Relaxed surfaces of Pb2OsFeO6 (R3)

Miller indices refer to the conventional cell with roughly a = 5.6 Å, c = 13.8 Å. A slab's termination, or an adsorbate's site, needn't be the most stable one. Unless it was free, the lattice is the bulk crystal's, which may come from another functional.

A (2-1-13) slab (5 Fe, 30 O, 5 Os and 10 Pb atoms, net moment 12 μB), relaxed in r2SCAN with the first 19 atoms held:
50
Lattice="5.6083 0 0 -2.792 9.3186 0 0 0 26.4496" pbc="T T F"
O 1.5 3.995 11.1
O 2.791 8.267 11.099
O 4.362 3.831 11.177
Fe 2.945 2.5 11.496
O 1.266 1.313 11.999
O -0.01 6.117 12.026
O 4.125 1.049 12.118
Pb 3.011 5.87 12.056
Os -2.719 9.296 12.737
Pb 0.227 3.321 13.241
O 2.791 3.183 13.494
O -1.292 8.229 13.495
O 1.57 8.065 13.572
Fe 0.153 6.734 13.891
O -0.01 1.032 14.421
O -1.526 5.547 14.393
Pb 3.011 0.785 14.451
O 1.333 5.283 14.512
Os 2.89 4.212 15.131
O 2.245 0.544 6.358
O 4.415 1.789 7.506
Os 2.938 0.618 7.883
Pb 3.592 3.864 7.896
O 0.05 3.987 8.74
O 1.377 8.829 8.669
O -1.313 8.884 8.824
O 2.504 2.013 9.116
Fe 2.971 7.523 9.328
Pb 0.181 1.6 9.56
O -1.432 6.113 9.685
O 1.368 6.357 9.688
Os 0.113 5.053 10.299
Pb 0.176 8.273 10.857
Pb 3.06 7.685 15.552
O 4.44 3.263 15.817
O 0.039 7.395 15.924
O 1.681 2.892 15.958
Fe 0.186 1.704 16.353
O 3.901 0.649 16.697
Pb 0.191 5.094 16.764
O 2.811 5.146 16.868
O 1.182 0.084 16.991
Os 0.106 8.53 17.611
Pb 3.264 2.498 18.099
Fe 3.018 6.484 18.108
O -0.045 2.236 18.212
O 1.692 7.72 18.301
O -0.967 7.192 18.489
O 2.75 0.431 19.101
Pb 0.384 0.318 19.297

A (2-1-13) slab (5 Fe, 30 O, 5 Os and 10 Pb atoms, net moment 12 μB), relaxed in r2SCAN with the first 19 atoms held:
50
Lattice="5.6083 0 0 -2.792 9.3186 0 0 0 26.5111" pbc="T T F"
O 1.5 3.995 11.1
O 2.791 8.267 11.099
O 4.362 3.831 11.177
Fe 2.945 2.5 11.496
O 1.266 1.313 11.999
O -0.01 6.117 12.026
O 4.125 1.049 12.118
Pb 3.011 5.87 12.056
Os -2.719 9.296 12.737
Pb 0.227 3.321 13.241
O 2.791 3.183 13.494
O -1.292 8.229 13.495
O 1.57 8.065 13.572
Fe 0.153 6.734 13.891
O -0.01 1.032 14.421
O -1.526 5.547 14.393
Pb 3.011 0.785 14.451
O 1.333 5.283 14.512
Os 2.89 4.212 15.131
O 4.41 1.352 7.302
O 2.369 7.649 7.443
Os 1.217 8.988 7.733
Pb 3.49 3.446 8.077
O -0.429 8.682 8.264
O 0.013 3.778 8.812
Fe 2.815 7.246 9.267
Pb 0.558 1.605 9.628
O 2.795 2.033 9.641
O -1.455 6.041 9.632
O 1.249 6.332 9.675
Os 0.058 4.99 10.311
Pb 0.226 8.361 10.916
Pb 3.038 7.685 15.661
O 4.346 3.21 15.9
O 0.045 7.347 15.918
O 1.611 2.965 15.963
Fe 0.157 1.75 16.338
O 4.066 0.289 16.581
Pb 0.229 5.142 16.791
O 2.802 5.33 16.751
O 1.315 0.1 17.093
Os 0.21 8.474 17.634
O -0.212 2.129 18.19
O 1.871 7.567 18.211
Pb 3.164 2.763 18.295
O -0.843 7.084 18.37
Fe 3.107 6.13 18.479
O 3.097 0.208 19.108
Pb 0.216 0.211 19.213
O 3.29 4.67 19.443

A (0001) slab (3 Fe, 18 O, 3 Os and 6 Pb atoms, net moment 6 μB), relaxed in r2SCAN with the first 10 atoms held:
30
Lattice="5.6204 0 0 -2.8102 4.8674 0 0 0 27.0727" pbc="T T F"
Fe 0 3.245 11.784
O 0.237 1.56 12.779
O -1.577 3.882 12.779
O 1.341 4.292 12.779
Pb 2.81 1.622 13.026
Os 0 0 13.988
O 1.522 0.609 15.018
O 4.331 1.014 15.018
O 2.577 3.244 15.018
Pb 0 3.245 15.288
Fe 0 0 7.86
O 3.972 0.63 8.15
O 1.37 1.112 8.15
O 3.089 3.125 8.15
Pb 0 3.245 8.539
Os 2.81 1.622 9.321
O -1.264 2.207 10.399
O 1.531 2.669 10.399
O -0.267 4.859 10.399
Pb 0 0 10.795
Fe 2.81 1.622 16.385
O 1.133 2.142 17.309
O -1.521 2.815 17.309
O 0.388 4.777 17.309
Pb 0 0 17.859
Os 0 3.245 18.529
O -0.569 1.732 19.512
O 1.595 3.509 19.512
O -1.026 4.495 19.512
Pb 2.81 1.622 20.225

A (10-11) slab (6 Fe, 36 O, 6 Os and 12 Pb atoms, net moment 12 μB), relaxed in r2SCAN with the first 22 atoms held:
60
Lattice="5.6204 0 0 0 9.7069 0 0 0 28.1822" pbc="T T F"
Fe 2.81 1.45 11.797
Fe 0 6.304 11.797
O 1.289 2.51 12.819
O 4.099 7.363 12.819
Pb 2.81 4.591 12.911
Pb 0 9.444 12.911
O 5.384 4.803 13.053
O 2.574 9.657 13.053
O 4.098 2.374 13.2
O 1.288 7.228 13.2
Os 0 3.141 14.119
Os 2.81 7.995 14.119
O 1.47 4.089 15.065
O 4.28 8.943 15.065
Pb 2.81 1.374 15.213
Pb 0 6.227 15.213
O 0.233 1.628 15.304
O 3.044 6.482 15.304
O 4.387 3.952 15.452
O 1.577 8.806 15.452
Fe 2.81 4.676 16.385
Fe 0 9.53 16.385
Pb 2.638 0.875 8.094
Fe 5.5 3.23 8.098
O 4.056 4.26 8.206
O 1.092 8.887 8.213
Pb 0.142 6.757 8.323
O 5.262 1.461 8.355
O 1.487 3.878 8.482
O 2.362 6.418 8.671
O 4.013 8.894 8.758
Os 2.793 4.761 9.517
Os 5.572 9.693 9.539
O 1.634 0.851 10.28
O 4.249 5.729 10.477
Pb 2.815 7.839 10.523
O 0.208 8.041 10.605
O 3.145 3.246 10.769
Pb 5.543 3.126 10.891
O 1.48 5.349 10.912
O 4.515 0.803 10.984
O 3.871 0.675 17.261
O 1.3 5.819 17.303
Pb 2.873 7.771 17.305
O 5.292 7.929 17.527
Pb 5.609 3.149 17.671
O 2.558 3.158 17.706
O 4.103 5.522 17.739
O 1.093 0.675 17.961
Os 2.814 1.431 18.682
Os 5.605 6.356 18.694
O 4.367 2.234 19.488
O 0.374 4.698 19.498
O 1.319 7.187 19.749
Pb 2.617 4.347 19.889
O 3.08 9.669 19.857
O 1.68 2.241 20.045
O 4.37 6.904 20.026
Pb 0.137 0.562 20.129
Fe 2.904 7.899 20.078

A (01-12) slab (3 Fe, 18 O, 3 Os and 6 Pb atoms, net moment 6 μB), relaxed in r2SCAN with the first 10 atoms held:
30
Lattice="5.6083 0 0 0 5.6204 0 0 0 24.5136" pbc="T T F"
O 5.558 0.233 11.18
O 2.757 2.574 11.257
Pb 0.171 2.81 11.336
Pb 2.995 0 11.35
O 4.268 4.099 12.999
O 1.522 4.28 12.999
Os 2.841 2.81 13.23
Fe 0.105 0 13.278
O 4.034 1.288 13.329
O 1.285 1.577 13.334
Pb 0.44 2.881 7.319
O 5.564 5.264 7.343
Pb 3.108 5.445 7.301
O 2.71 3.197 7.363
O 1.675 1.086 9.006
O 4.579 1.648 9.037
Os 0.077 0.005 9.23
Fe 3.009 2.764 9.205
O 1.046 3.946 9.387
O 3.95 4.591 9.353
O 2.747 2.99 15.18
O 5.509 5.351 15.26
Pb 2.908 0.107 15.358
Pb 0.162 2.682 15.383
O 1.37 1.285 16.986
O 4.246 1.335 17.015
Fe 2.947 2.893 17.079
Os 0.034 5.498 17.117
O 1.35 4.165 17.363
O 4.226 4.235 17.408

A (11-20) slab (4 Fe, 24 O, 4 Os and 8 Pb atoms, net moment 8 μB), relaxed in r2SCAN with the first 16 atoms held:
40
Lattice="5.6083 0 0 -0.0243 7.9399 0 0 0 25.8427" pbc="T T F"
O 5.583 1.972 11.257
Os 0.073 0.052 11.49
Pb 3.019 2.142 11.49
Fe 0.129 4.07 11.49
Pb 2.987 6.098 11.49
O 5.574 6.019 11.727
O 4.125 0.156 12.723
O 1.546 3.791 12.83
O 1.266 0.151 13.012
O 4.292 3.791 13.011
O 2.766 5.942 14.067
Fe 2.945 0.1 14.3
Pb 0.195 2.128 14.3
Os 2.865 4.022 14.3
Pb 0.203 6.112 14.3
O 2.782 2.049 14.537
O 1.588 3.946 7.272
O 4.483 3.972 7.649
Pb 0.316 5.705 8.074
Pb 0.269 2.304 8.441
O 2.821 6.027 8.533
Os 2.904 4.057 8.655
O 2.862 2.001 8.762
Fe 2.907 0.06 9.042
O 1.113 4.131 9.768
O 4.393 7.769 10.04
O 1.455 7.836 10.206
O 3.928 4.092 10.355
O 1.334 4.121 15.504
O 1.195 7.874 15.563
O 4.032 4.164 15.797
O 3.965 7.861 15.969
Fe 0.005 4.119 16.766
O -0.006 2.077 17.021
Os 0.11 0.055 17.173
Pb 3.073 1.795 17.318
O 0.034 5.979 17.302
Pb 3.05 6.366 17.671
O 1.645 0.15 18.229
O 4.346 0.144 18.502

A (01-15) slab (5 Fe, 30 O, 5 Os and 10 Pb atoms, net moment 10 μB), relaxed in r2SCAN with the first 20 atoms held:
50
Lattice="5.6204 0 0 2.8102 9.3131 0 0 0 27.4972" pbc="T T F"
Os 2.81 0.878 11.421
O 1.521 2.266 11.82
O 4.333 1.914 12.019
O 3.047 6.716 11.991
Pb 5.62 6.892 12.176
Fe 5.62 3.455 12.688
O 6.961 4.856 13.04
O 5.387 9.283 13.115
O 4.043 4.499 13.242
Pb 5.62 0.103 13.35
Os 2.81 5.951 13.811
O 7.142 7.34 14.211
O 5.857 2.476 14.382
O 4.333 6.988 14.409
Pb 2.81 2.652 14.567
Fe 5.62 8.528 15.079
O 4.151 0.616 15.431
O 2.577 5.043 15.506
O 1.233 0.259 15.632
Pb 5.62 5.176 15.741
O 6.021 6.338 7.353
Pb 2.776 6.416 7.519
O 4.041 4.45 8.1
O 6.73 3.772 8.22
Fe 2.802 3.133 8.455
Pb 5.576 8.518 8.585
Os 5.67 5.23 8.865
O 4.521 6.732 9.513
O 3.024 1.707 9.599
O 7.339 6.12 9.565
Pb 5.629 1.97 9.867
Fe 2.815 7.778 10.358
O 5.398 4.207 10.605
O 4.115 9.176 10.582
O 6.8 8.751 10.653
Pb 2.834 4.429 11.038
Os 5.618 1.648 16.273
O 4.284 3.031 16.628
O 1.506 2.734 16.823
O 5.834 7.7 16.779
Fe 2.778 4.132 17.231
Pb 2.822 7.54 17.303
O 5.336 0.67 17.839
O 4.325 5.437 17.827
O 6.958 5.334 17.93
Pb 2.976 0.192 18.269
Os 5.631 6.256 18.958
O 4.419 7.613 19.137
O 6.908 7.575 19.179
O 5.566 5.375 20.383

A (02-21) slab (5 Fe, 30 O, 5 Os and 10 Pb atoms, net moment 10 μB), relaxed in r2SCAN with the first 19 atoms held:
50
Lattice="5.6204 0 0 -2.8102 9.2912 0 0 0 27.5489" pbc="T T F"
O -1.47 7.238 11.727
O 0.237 2.541 12.021
Pb 2.81 2.795 12.003
O 1.233 7.167 12.131
Fe 2.81 6.076 12.585
O -1.289 4.65 12.95
O -0.233 9.261 13.15
Pb 0 0.235 13.196
O 1.522 4.58 13.348
Os 0 3.459 13.768
O 4.151 2.168 14.123
O 3.047 6.761 14.417
Pb 0 7.016 14.399
O 1.233 2.096 14.527
Fe 2.81 1.006 14.981
O 1.521 8.871 15.346
O -0.233 4.19 15.546
Pb 2.81 4.456 15.593
O -1.288 8.8 15.744
O 3.091 3.07 7.223
Pb 0.097 3.909 7.164
O 1.624 5.338 8.121
Pb 2.715 0.955 8.485
O -1.254 5.083 8.519
Os 2.824 4.02 8.805
O 1.096 2.743 8.997
Pb 2.563 7.192 9.421
O 3.904 2.55 9.678
O 0.283 7.525 9.688
Fe -0.026 1.712 10.35
O 1.62 0.511 10.479
O 2.608 5.075 10.601
Pb -0.084 5.333 10.682
O 4.4 0.259 10.866
Os 0.021 8.491 11.357
Os 2.799 7.657 16.221
O 1.316 6.404 16.574
O 3.057 1.61 16.811
Pb -0.027 2.059 16.786
O -1.546 6.369 16.892
Fe -0.11 5.205 17.232
O 1.645 3.768 17.648
O 2.592 8.49 17.933
Pb -0.006 8.893 17.879
O 4.412 3.835 18.029
Os 2.878 2.88 18.768
Fe 0.008 0.618 19.141
O 1.52 1.556 19.201
O 4.019 1.464 19.289
O 2.773 3.806 20.199

A (01-18) slab (7 Fe, 42 O, 7 Os and 14 Pb atoms, net moment 16.6 μB), relaxed in r2SCAN with the first 26 atoms held:
70
Lattice="5.6204 0 0 0 13.7622 0 0 0 27.2973" pbc="T T F"
O 2.577 12.594 11.998
O 3.047 5.671 12.063
Os 0 9.192 12.105
Fe 0 2.338 12.183
Pb 0 5.811 12.276
Pb 0 12.684 12.253
O 4.331 10.49 12.74
O 1.341 3.656 12.773
O 4.043 3.27 12.91
O 1.522 10.109 12.874
O 5.387 8.003 13.616
O 0.237 1.08 13.681
Os 2.81 4.601 13.723
Fe 2.81 11.51 13.801
Pb 2.81 1.221 13.894
Pb 2.81 8.093 13.871
O 1.521 5.899 14.357
O 4.151 12.828 14.391
O 4.333 5.518 14.492
O 1.233 12.441 14.527
O 2.577 3.412 15.234
Os 0 0.01 15.341
O 3.047 10.251 15.299
Fe 0 6.919 15.419
Pb 0 3.503 15.488
Pb 0 10.392 15.512
Pb 2.534 5.834 7.148
O 0.175 6.195 7.208
O 1.37 3.841 7.577
O 4.187 3.951 7.766
Fe 2.811 2.728 7.908
Os 0.012 4.871 8.581
O 3.04 1.18 8.801
Pb 0.072 7.97 9.04
Pb 0.004 1.415 9.102
O 1.661 5.956 9.303
O 4.427 6.128 9.514
Fe 5.595 11.8 9.529
O 1.33 12.975 9.48
O 3.941 12.497 9.554
O 0.107 3.574 10.11
Os 2.812 0.034 10.373
O 0.226 10.253 10.451
Pb 2.667 3.474 10.697
Fe 2.87 6.861 10.657
Pb 2.806 10.442 10.806
O 4.411 1.019 11.088
O 1.551 1.403 11.077
O 1.241 7.895 11.143
O 4.137 8.281 11.065
O 4.293 1.307 15.901
O 1.309 8.27 15.859
O 3.984 7.91 15.982
O 1.52 0.946 16.079
Fe 2.776 2.242 16.787
O 5.311 12.608 16.772
O 0.125 5.892 16.969
Os 2.773 9.047 16.958
Pb 2.78 5.431 17.51
O 1.674 10.417 17.471
O 1.297 3.276 17.644
O 4.265 3.348 17.604
O 4.262 10.02 17.707
Pb 3.412 12.052 17.903
O 2.511 7.833 18.286
Os 5.59 3.902 18.908
Pb 0.076 7.202 18.85
O 1.244 5.216 19.313
O 4.372 5.26 19.282
O 5.548 2.789 20.15
